Relaxed structures from a DFT study of 1,2,4-triazole adsorbed on bare TiN(100)

They can include metastable forms and reference structures, such as a clean host or a free molecule. Learned potentials proposed many of the starting structures, and made any amorphous part.

A slab (C2H3N55Ti52), relaxed in r2SCAN+rVV10 with the first 52 atoms held:
112
Lattice="10.77 0 0 0 10.77 0 0 0 27" pbc="T T F"
N 0 0 5
Ti 2.071 0.414 5
N 4.142 0.828 5
Ti 6.213 1.243 5
N 8.285 1.657 5
Ti 10.356 2.071 5
N 1.657 2.485 5
Ti 3.728 2.9 5
N 5.799 3.314 5
Ti 7.87 3.728 5
N 9.941 4.142 5
Ti 1.243 4.557 5
N 3.314 4.971 5
Ti 5.385 5.385 5
N 7.456 5.799 5
Ti 9.527 6.213 5
N 0.828 6.628 5
Ti 2.9 7.042 5
N 4.971 7.456 5
Ti 7.042 7.87 5
N 9.113 8.285 5
Ti 0.414 8.699 5
N 2.485 9.113 5
Ti 4.557 9.527 5
N 6.628 9.941 5
Ti 8.699 10.356 5
Ti 0 0 7.112
N 2.071 0.414 7.112
Ti 4.142 0.828 7.112
N 6.213 1.243 7.112
Ti 8.285 1.657 7.112
N 10.356 2.071 7.112
Ti 1.657 2.485 7.112
N 3.728 2.9 7.112
Ti 5.799 3.314 7.112
N 7.87 3.728 7.112
Ti 9.941 4.142 7.112
N 1.243 4.557 7.112
Ti 3.314 4.971 7.112
N 5.385 5.385 7.112
Ti 7.456 5.799 7.112
N 9.527 6.213 7.112
Ti 0.828 6.628 7.112
N 2.9 7.042 7.112
Ti 4.971 7.456 7.112
N 7.042 7.87 7.112
Ti 9.113 8.285 7.112
N 0.414 8.699 7.112
Ti 2.485 9.113 7.112
N 4.557 9.527 7.112
Ti 6.628 9.941 7.112
N 8.699 10.356 7.112
Ti 2.07 0.414 9.22
N 4.143 0.824 9.239
Ti 6.214 1.239 9.217
N 8.284 1.656 9.237
Ti 10.356 2.07 9.22
N 1.658 2.485 9.237
Ti 3.727 2.902 9.218
N 5.798 3.317 9.241
Ti 7.87 3.727 9.221
N 9.941 4.143 9.237
Ti 1.242 4.556 9.22
N 3.314 4.972 9.239
Ti 5.382 5.402 9.244
N 7.454 5.799 9.239
Ti 9.523 6.214 9.217
N 0.831 6.629 9.239
Ti 2.918 7.045 9.228
N 4.971 7.456 9.236
Ti 7.023 7.867 9.229
N 9.11 8.284 9.239
Ti 0.417 8.7 9.217
N 2.486 9.113 9.239
Ti 4.559 9.508 9.234
N 6.628 9.94 9.24
Ti 8.701 10.355 9.22
N 0 10.769 9.237
Ti 4.141 0.826 11.227
Ti 8.286 1.659 11.228
Ti 1.658 2.482 11.228
Ti 5.8 3.297 11.225
Ti 9.945 4.141 11.228
Ti 3.299 4.967 11.225
Ti 7.471 5.799 11.226
Ti 0.824 6.629 11.226
Ti 9.115 8.285 11.226
Ti 2.476 9.113 11.228
Ti 6.635 9.948 11.229
Ti 10.768 10.769 11.229
Ti 4.966 7.479 11.32
N 2.069 0.415 11.383
N 6.215 1.243 11.385
N 10.356 2.07 11.382
N 3.726 2.897 11.386
N 7.873 3.726 11.385
N 1.241 4.555 11.382
N 5.388 5.37 11.414
N 9.527 6.213 11.383
N 2.882 7.038 11.365
N 7.059 7.874 11.366
N 0.413 8.7 11.382
N 4.553 9.54 11.388
N 8.701 10.357 11.381
H 5.369 5.448 13.534
N 4.964 7.421 13.56
N 5.202 6.239 14.16
H 4.564 9.292 14.425
C 4.778 8.247 14.581
C 5.15 6.397 15.49
N 4.884 7.657 15.792
H 5.308 5.59 16.187

A slab (C2H3N55Ti52), relaxed in r2SCAN+rVV10 with the first 52 atoms held:
112
Lattice="10.77 0 0 0 10.77 0 0 0 27" pbc="T T F"
N 0 0 5
Ti 2.071 0.414 5
N 4.142 0.828 5
Ti 6.213 1.243 5
N 8.285 1.657 5
Ti 10.356 2.071 5
N 1.657 2.485 5
Ti 3.728 2.9 5
N 5.799 3.314 5
Ti 7.87 3.728 5
N 9.941 4.142 5
Ti 1.243 4.557 5
N 3.314 4.971 5
Ti 5.385 5.385 5
N 7.456 5.799 5
Ti 9.527 6.213 5
N 0.828 6.628 5
Ti 2.9 7.042 5
N 4.971 7.456 5
Ti 7.042 7.87 5
N 9.113 8.285 5
Ti 0.414 8.699 5
N 2.485 9.113 5
Ti 4.557 9.527 5
N 6.628 9.941 5
Ti 8.699 10.356 5
Ti 0 0 7.112
N 2.071 0.414 7.112
Ti 4.142 0.828 7.112
N 6.213 1.243 7.112
Ti 8.285 1.657 7.112
N 10.356 2.071 7.112
Ti 1.657 2.485 7.112
N 3.728 2.9 7.112
Ti 5.799 3.314 7.112
N 7.87 3.728 7.112
Ti 9.941 4.142 7.112
N 1.243 4.557 7.112
Ti 3.314 4.971 7.112
N 5.385 5.385 7.112
Ti 7.456 5.799 7.112
N 9.527 6.213 7.112
Ti 0.828 6.628 7.112
N 2.9 7.042 7.112
Ti 4.971 7.456 7.112
N 7.042 7.87 7.112
Ti 9.113 8.285 7.112
N 0.414 8.699 7.112
Ti 2.485 9.113 7.112
N 4.557 9.527 7.112
Ti 6.628 9.941 7.112
N 8.699 10.356 7.112
Ti 2.075 0.415 9.217
N 4.144 0.829 9.239
Ti 6.216 1.224 9.228
N 8.285 1.655 9.239
Ti 10.357 2.071 9.22
N 1.657 2.485 9.237
Ti 3.729 2.902 9.22
N 5.8 3.311 9.239
Ti 7.87 3.724 9.217
N 9.941 4.142 9.237
Ti 1.244 4.557 9.219
N 3.315 4.971 9.237
Ti 5.384 5.388 9.217
N 7.455 5.802 9.239
Ti 9.527 6.213 9.221
N 0.829 6.629 9.237
Ti 2.899 7.041 9.22
N 4.971 7.457 9.239
Ti 7.039 7.889 9.229
N 9.111 8.285 9.239
Ti 0.411 8.698 9.218
N 2.489 9.114 9.239
Ti 4.576 9.53 9.234
N 6.628 9.942 9.235
Ti 8.681 10.353 9.244
N 10.767 10.769 9.241
Ti 0.016 0.001 11.225
Ti 4.136 0.836 11.228
Ti 8.284 1.673 11.225
Ti 1.655 2.487 11.228
Ti 5.798 3.316 11.226
Ti 9.942 4.146 11.228
Ti 3.315 4.969 11.228
Ti 7.455 5.795 11.226
Ti 0.832 6.629 11.228
Ti 4.97 7.447 11.228
Ti 9.117 8.27 11.226
Ti 2.487 9.112 11.226
Ti 6.605 9.937 11.319
N 2.07 0.416 11.385
N 6.209 1.26 11.365
N 10.358 2.074 11.385
N 3.727 2.902 11.381
N 7.871 3.728 11.383
N 1.243 4.557 11.382
N 5.384 5.384 11.382
N 9.529 6.213 11.382
N 2.898 7.04 11.383
N 7.046 7.853 11.366
N 0.416 8.697 11.386
N 4.543 9.524 11.387
N 8.713 10.359 11.415
H 8.628 10.36 13.544
N 6.654 9.953 13.558
N 7.831 10.203 14.165
H 4.773 9.578 14.411
C 5.817 9.795 14.573
C 7.658 10.186 15.494
N 6.394 9.93 15.788
H 8.457 10.361 16.195

A slab (C2H3N55Ti52), relaxed in r2SCAN+rVV10 with the first 52 atoms held:
112
Lattice="10.77 0 0 0 10.77 0 0 0 27" pbc="T T F"
N 0 0 5
Ti 2.071 0.414 5
N 4.142 0.828 5
Ti 6.213 1.243 5
N 8.285 1.657 5
Ti 10.356 2.071 5
N 1.657 2.485 5
Ti 3.728 2.9 5
N 5.799 3.314 5
Ti 7.87 3.728 5
N 9.941 4.142 5
Ti 1.243 4.557 5
N 3.314 4.971 5
Ti 5.385 5.385 5
N 7.456 5.799 5
Ti 9.527 6.213 5
N 0.828 6.628 5
Ti 2.9 7.042 5
N 4.971 7.456 5
Ti 7.042 7.87 5
N 9.113 8.285 5
Ti 0.414 8.699 5
N 2.485 9.113 5
Ti 4.557 9.527 5
N 6.628 9.941 5
Ti 8.699 10.356 5
Ti 0 0 7.112
N 2.071 0.414 7.112
Ti 4.142 0.828 7.112
N 6.213 1.243 7.112
Ti 8.285 1.657 7.112
N 10.356 2.071 7.112
Ti 1.657 2.485 7.112
N 3.728 2.9 7.112
Ti 5.799 3.314 7.112
N 7.87 3.728 7.112
Ti 9.941 4.142 7.112
N 1.243 4.557 7.112
Ti 3.314 4.971 7.112
N 5.385 5.385 7.112
Ti 7.456 5.799 7.112
N 9.527 6.213 7.112
Ti 0.828 6.628 7.112
N 2.9 7.042 7.112
Ti 4.971 7.456 7.112
N 7.042 7.87 7.112
Ti 9.113 8.285 7.112
N 0.414 8.699 7.112
Ti 2.485 9.113 7.112
N 4.557 9.527 7.112
Ti 6.628 9.941 7.112
N 8.699 10.356 7.112
Ti 2.072 0.414 9.22
N 4.142 0.828 9.237
Ti 6.213 1.244 9.22
N 8.285 1.654 9.239
Ti 10.356 2.068 9.217
N 1.656 2.485 9.238
Ti 3.728 2.899 9.221
N 5.8 3.314 9.238
Ti 7.87 3.731 9.217
N 9.941 4.145 9.239
Ti 1.243 4.555 9.22
N 3.314 4.971 9.238
Ti 5.384 5.385 9.22
N 7.456 5.801 9.239
Ti 9.524 6.232 9.23
N 0.827 6.628 9.239
Ti 2.896 7.042 9.217
N 4.974 7.457 9.239
Ti 7.061 7.874 9.235
N 9.113 8.285 9.239
Ti 0.396 8.696 9.234
N 2.482 9.112 9.239
Ti 4.559 9.528 9.217
N 6.629 9.942 9.239
Ti 8.702 10.337 9.23
N 0 10.769 9.24
Ti 0.001 0.007 11.228
Ti 4.14 0.828 11.228
Ti 8.285 1.66 11.227
Ti 1.656 2.487 11.228
Ti 5.8 3.312 11.228
Ti 9.941 4.14 11.227
Ti 3.316 4.971 11.228
Ti 7.455 5.791 11.226
Ti 0.833 6.621 11.227
Ti 4.965 7.456 11.224
Ti 2.489 9.113 11.225
Ti 6.624 9.949 11.226
Ti 9.118 8.285 11.327
N 2.072 0.415 11.385
N 6.212 1.244 11.383
N 10.357 2.071 11.383
N 3.728 2.9 11.384
N 7.869 3.728 11.384
N 1.244 4.555 11.382
N 5.383 5.384 11.386
N 9.531 6.198 11.37
N 2.9 7.041 11.386
N 7.029 7.867 11.388
N 0.427 8.702 11.385
N 4.556 9.528 11.387
N 8.694 10.372 11.369
N 9.107 8.286 13.577
H 7.051 7.909 14.027
H 0.375 8.665 14.118
C 8.058 8.098 14.362
C 10.136 8.48 14.447
N 8.459 8.178 15.637
N 9.787 8.422 15.717
H 7.914 8.087 16.477

A slab (C2H3N55Ti52), relaxed in r2SCAN+rVV10 with the first 52 atoms held:
112
Lattice="10.77 0 0 0 10.77 0 0 0 27" pbc="T T F"
N 0 0 5
Ti 2.071 0.414 5
N 4.142 0.828 5
Ti 6.213 1.243 5
N 8.285 1.657 5
Ti 10.356 2.071 5
N 1.657 2.485 5
Ti 3.728 2.9 5
N 5.799 3.314 5
Ti 7.87 3.728 5
N 9.941 4.142 5
Ti 1.243 4.557 5
N 3.314 4.971 5
Ti 5.385 5.385 5
N 7.456 5.799 5
Ti 9.527 6.213 5
N 0.828 6.628 5
Ti 2.9 7.042 5
N 4.971 7.456 5
Ti 7.042 7.87 5
N 9.113 8.285 5
Ti 0.414 8.699 5
N 2.485 9.113 5
Ti 4.557 9.527 5
N 6.628 9.941 5
Ti 8.699 10.356 5
Ti 0 0 7.112
N 2.071 0.414 7.112
Ti 4.142 0.828 7.112
N 6.213 1.243 7.112
Ti 8.285 1.657 7.112
N 10.356 2.071 7.112
Ti 1.657 2.485 7.112
N 3.728 2.9 7.112
Ti 5.799 3.314 7.112
N 7.87 3.728 7.112
Ti 9.941 4.142 7.112
N 1.243 4.557 7.112
Ti 3.314 4.971 7.112
N 5.385 5.385 7.112
Ti 7.456 5.799 7.112
N 9.527 6.213 7.112
Ti 0.828 6.628 7.112
N 2.9 7.042 7.112
Ti 4.971 7.456 7.112
N 7.042 7.87 7.112
Ti 9.113 8.285 7.112
N 0.414 8.699 7.112
Ti 2.485 9.113 7.112
N 4.557 9.527 7.112
Ti 6.628 9.941 7.112
N 8.699 10.356 7.112
N 0 0 9.235
Ti 2.053 0.411 9.229
N 4.139 0.828 9.239
Ti 6.217 1.244 9.216
N 8.286 1.657 9.239
Ti 10.358 2.052 9.234
N 1.657 2.484 9.239
Ti 3.73 2.899 9.22
N 5.8 3.313 9.237
Ti 7.87 3.728 9.22
N 9.943 4.138 9.239
Ti 1.243 4.553 9.217
N 3.313 4.97 9.237
Ti 5.386 5.384 9.22
N 7.457 5.799 9.237
Ti 9.527 6.216 9.218
N 0.827 6.631 9.241
Ti 2.899 7.041 9.22
N 4.971 7.457 9.237
Ti 7.042 7.87 9.221
N 9.113 8.286 9.239
Ti 0.411 8.716 9.244
N 2.484 9.113 9.239
Ti 4.553 9.528 9.217
N 6.63 9.942 9.239
Ti 8.717 10.359 9.229
Ti 4.145 0.829 11.226
Ti 8.276 1.657 11.228
Ti 1.665 2.492 11.228
Ti 5.798 3.313 11.229
Ti 9.941 4.141 11.226
Ti 3.316 4.973 11.228
Ti 7.457 5.796 11.228
Ti 0.83 6.612 11.225
Ti 4.975 7.455 11.228
Ti 9.099 8.281 11.226
Ti 2.501 9.113 11.225
Ti 6.623 9.943 11.226
Ti 10.766 0.023 11.319
N 2.089 0.419 11.365
N 6.213 1.244 11.382
N 10.353 2.085 11.387
N 3.731 2.901 11.381
N 7.869 3.729 11.383
N 1.244 4.558 11.385
N 5.386 5.384 11.383
N 9.526 6.211 11.386
N 2.902 7.04 11.385
N 7.041 7.869 11.382
N 0.418 8.684 11.415
N 4.556 9.527 11.383
N 8.682 10.352 11.366
H 0.423 8.773 13.548
N 0.02 10.748 13.558
N 0.273 9.573 14.167
H 10.429 1.864 14.407
C 10.645 0.82 14.571
C 0.272 9.752 15.495
N 0.022 0.248 15.786
H 0.452 8.955 16.198

A slab (C2H3N55Ti52), relaxed in rev-vdW-DF2 with the first 52 atoms held:
112
Lattice="10.7851 0 0 0 10.7851 0 0 0 27.0378" pbc="T T F"
N 0 0 5.007
Ti 2.074 0.415 5.007
N 4.148 0.829 5.007
Ti 6.222 1.245 5.007
N 8.297 1.659 5.007
Ti 10.37 2.074 5.007
N 1.659 2.489 5.007
Ti 3.733 2.904 5.007
N 5.807 3.319 5.007
Ti 7.881 3.733 5.007
N 9.955 4.148 5.007
Ti 1.245 4.563 5.007
N 3.319 4.978 5.007
Ti 5.393 5.393 5.007
N 7.466 5.807 5.007
Ti 9.54 6.222 5.007
N 0.829 6.637 5.007
Ti 2.904 7.052 5.007
N 4.978 7.466 5.007
Ti 7.052 7.881 5.007
N 9.126 8.297 5.007
Ti 0.415 8.711 5.007
N 2.489 9.126 5.007
Ti 4.563 9.54 5.007
N 6.637 9.955 5.007
Ti 8.711 10.37 5.007
Ti 0 0 7.122
N 2.074 0.415 7.122
Ti 4.148 0.829 7.122
N 6.222 1.245 7.122
Ti 8.297 1.659 7.122
N 10.37 2.074 7.122
Ti 1.659 2.489 7.122
N 3.733 2.904 7.122
Ti 5.807 3.319 7.122
N 7.881 3.733 7.122
Ti 9.955 4.148 7.122
N 1.245 4.563 7.122
Ti 3.319 4.978 7.122
N 5.393 5.393 7.122
Ti 7.466 5.807 7.122
N 9.54 6.222 7.122
Ti 0.829 6.637 7.122
N 2.904 7.052 7.122
Ti 4.978 7.466 7.122
N 7.052 7.881 7.122
Ti 9.126 8.297 7.122
N 0.415 8.711 7.122
Ti 2.489 9.126 7.122
N 4.563 9.54 7.122
Ti 6.637 9.955 7.122
N 8.711 10.37 7.122
Ti 2.076 0.415 9.226
Ti 6.225 1.226 9.239
Ti 10.371 2.074 9.23
Ti 3.733 2.906 9.228
Ti 7.881 3.73 9.226
Ti 1.245 4.564 9.229
Ti 5.391 5.395 9.226
Ti 9.54 6.221 9.23
Ti 2.903 7.051 9.229
Ti 7.048 7.9 9.239
Ti 0.412 8.711 9.227
Ti 4.582 9.543 9.242
N 6.637 9.955 9.246
N 4.149 0.83 9.252
N 8.296 1.658 9.252
N 1.659 2.488 9.251
N 5.808 3.315 9.252
N 9.954 4.148 9.251
N 3.319 4.978 9.251
N 7.465 5.81 9.252
N 0.829 6.638 9.251
N 4.978 7.468 9.252
N 9.124 8.296 9.252
N 2.493 9.127 9.252
Ti 8.693 10.367 9.253
N 10.782 10.784 9.255
Ti 0.015 0.001 11.241
Ti 4.141 0.838 11.242
Ti 8.296 1.674 11.24
Ti 1.657 2.491 11.243
Ti 5.806 3.321 11.241
Ti 9.956 4.152 11.243
Ti 3.319 4.976 11.243
Ti 7.465 5.803 11.241
Ti 0.833 6.638 11.243
Ti 4.976 7.457 11.242
Ti 9.13 8.282 11.24
Ti 2.49 9.125 11.241
Ti 6.613 9.951 11.331
N 2.073 0.416 11.399
N 6.217 1.261 11.381
N 10.372 2.077 11.399
N 3.732 2.906 11.395
N 7.882 3.733 11.396
N 1.245 4.563 11.396
N 5.391 5.392 11.396
N 9.541 6.221 11.396
N 2.902 7.05 11.396
N 7.055 7.865 11.381
N 0.416 8.709 11.399
N 4.549 9.537 11.4
N 8.725 10.373 11.431
N 6.649 9.959 13.576
H 8.638 10.352 13.577
N 7.828 10.192 14.196
H 4.745 9.59 14.417
C 5.798 9.797 14.589
C 7.646 10.163 15.53
N 6.371 9.914 15.813
H 8.447 10.323 16.245

A slab (C2H3N55Ti52), relaxed in vdW-DF2 with the first 52 atoms held:
112
Lattice="11.0371 0 0 0 11.0371 0 0 0 27.6696" pbc="T T F"
N 0 0 5.124
Ti 2.122 0.424 5.124
N 4.245 0.849 5.124
Ti 6.367 1.274 5.124
N 8.491 1.698 5.124
Ti 10.613 2.122 5.124
N 1.698 2.547 5.124
Ti 3.821 2.972 5.124
N 5.943 3.396 5.124
Ti 8.065 3.821 5.124
N 10.188 4.245 5.124
Ti 1.274 4.67 5.124
N 3.396 5.094 5.124
Ti 5.519 5.519 5.124
N 7.641 5.943 5.124
Ti 9.763 6.367 5.124
N 0.849 6.792 5.124
Ti 2.972 7.217 5.124
N 5.094 7.641 5.124
Ti 7.217 8.065 5.124
N 9.339 8.491 5.124
Ti 0.424 8.915 5.124
N 2.547 9.339 5.124
Ti 4.67 9.763 5.124
N 6.792 10.188 5.124
Ti 8.915 10.613 5.124
Ti 0 0 7.288
N 2.122 0.424 7.288
Ti 4.245 0.849 7.288
N 6.367 1.274 7.288
Ti 8.491 1.698 7.288
N 10.613 2.122 7.288
Ti 1.698 2.547 7.288
N 3.821 2.972 7.288
Ti 5.943 3.396 7.288
N 8.065 3.821 7.288
Ti 10.188 4.245 7.288
N 1.274 4.67 7.288
Ti 3.396 5.094 7.288
N 5.519 5.519 7.288
Ti 7.641 5.943 7.288
N 9.763 6.367 7.288
Ti 0.849 6.792 7.288
N 2.972 7.217 7.288
Ti 5.094 7.641 7.288
N 7.217 8.065 7.288
Ti 9.339 8.491 7.288
N 0.424 8.915 7.288
Ti 2.547 9.339 7.288
N 4.67 9.763 7.288
Ti 6.792 10.188 7.288
N 8.915 10.613 7.288
Ti 2.127 0.424 9.442
Ti 10.614 2.122 9.447
Ti 3.821 2.974 9.446
Ti 8.065 3.816 9.443
Ti 1.275 4.67 9.446
Ti 5.518 5.522 9.442
Ti 9.764 6.367 9.447
Ti 2.971 7.216 9.446
Ti 0.421 8.915 9.444
N 4.246 0.849 9.479
Ti 6.372 1.248 9.462
N 8.49 1.696 9.479
N 1.698 2.546 9.478
N 5.944 3.393 9.48
N 10.187 4.245 9.477
N 3.397 5.095 9.477
N 7.64 5.946 9.48
N 0.849 6.794 9.477
N 5.094 7.642 9.48
Ti 7.213 8.091 9.462
N 9.338 8.49 9.479
N 2.551 9.34 9.481
Ti 4.695 9.767 9.465
N 6.792 10.188 9.474
Ti 8.891 10.609 9.475
N 11.034 11.036 9.483
Ti 0.015 0 11.512
Ti 4.234 0.861 11.512
Ti 8.494 1.717 11.51
Ti 1.693 2.549 11.513
Ti 5.943 3.398 11.511
Ti 10.189 4.252 11.513
Ti 3.397 5.09 11.513
Ti 7.639 5.939 11.511
Ti 0.856 6.794 11.513
Ti 5.091 7.627 11.512
Ti 9.346 8.474 11.51
Ti 2.551 9.338 11.512
N 6.363 1.292 11.638
N 7.221 8.047 11.638
Ti 6.768 10.185 11.618
N 2.121 0.427 11.655
N 10.615 2.126 11.653
N 3.819 2.974 11.651
N 8.067 3.821 11.652
N 1.274 4.67 11.651
N 5.517 5.517 11.651
N 9.766 6.367 11.651
N 2.971 7.214 11.652
N 0.428 8.912 11.654
N 4.656 9.76 11.66
N 8.933 10.617 11.686
N 6.819 10.199 13.924
H 8.83 10.597 13.985
N 8.008 10.436 14.567
H 4.917 9.829 14.762
C 5.96 10.035 14.936
C 7.807 10.403 15.905
N 6.525 10.153 16.173
H 8.593 10.562 16.624
